Crystal record: CeAgO (P4/nmm)

This crystal was derived from LaAuO (P4/nmm; itself a constructed crystal) by replacing Au by Ag, then replacing La by Lu, then replacing Lu by Ce.

Our DFT code relaxed the cell in PBEsol, with our DFT code's soft PAW datasets, plane waves to 420 eV, Gaussian smearing of 0.1 eV. That geometry also served for PBEsol+U (VASP; U = 4.5 eV on Ce f, U = 6 eV on Pr f, U = 6 eV on Gd f). A copy was also relaxed with the hybrid HSE06 (our DFT code).

Computing times, on virtual CPUs of a shared AMD EPYC server
Method | k-points | One run
PBEsol (our DFT code) | 10×10×5 | 78 s on 1 CPU
PBEsol+U (VASP) | 10×10×5 | not given
r2SCAN (our DFT code) | 10×10×5 | 1.7 min on 1 CPU
HSE06 (our DFT code) | 8×8×4 | 3.5 min on 8 CPUs
One run is the wall time to compute the 6-atom cell from scratch, at fixed geometry with those k-points, plus any analysis of its bands, orbitals and charges, which differs between methods.

PBEsol: Without U the 4f levels lie too near the Fermi level. HSE06: An open 4f shell can settle in one of several states, which need not be the lowest. PBEsol+U: An open 4f shell can settle in one of several states. HSE06 tends to make a metal's bands too wide and its moments too large, so a GGA is often nearer to measurement. The density of states is a broadened average over interpolated bands, and can be 20% or more from the value at the Fermi level itself. Bulk CeAgO was computed with parallel spins. At its relaxed geometry under PBEsol, the lower of two antiparallel starts ends about 15 meV per magnetic atom higher, and no other order was tried.

The crystal is tetragonal (P4/nmm). Its primitive cell in fractional coordinates:
a, b, c = 3.892, 3.892, 7.433 Å; α, β, γ = 90°, 90°, 90°
O 0 0 0
O 0.5 0.5 0
Ce 0.5 0 0.1626
Ce 0 0.5 0.8374
Ag 0.5 0 0.5756
Ag 0 0.5 0.4244

At 0 K, PBEsol finds no imaginary vibration at the zone centre.

Property | PBEsol | HSE06 | PBEsol+U
Formation energy (eV/atom) | −1.867 | −2.255 | n/a
Spin moment per atom (μB) | 0.26 | 0.32 | 0.31
Volume per atom (Å³) | 18.76 | 20.93 | n/a
Bulk modulus (GPa) | 73 | n/a | n/a
Density of states at E_F (states/eV per atom) | 2.31 | 0.16 | 0.22
Shear modulus (GPa) | 32 | n/a | n/a

It has no band gap in PBEsol, and the states at the Fermi level are mainly Ce f. It has none in HSE06 either.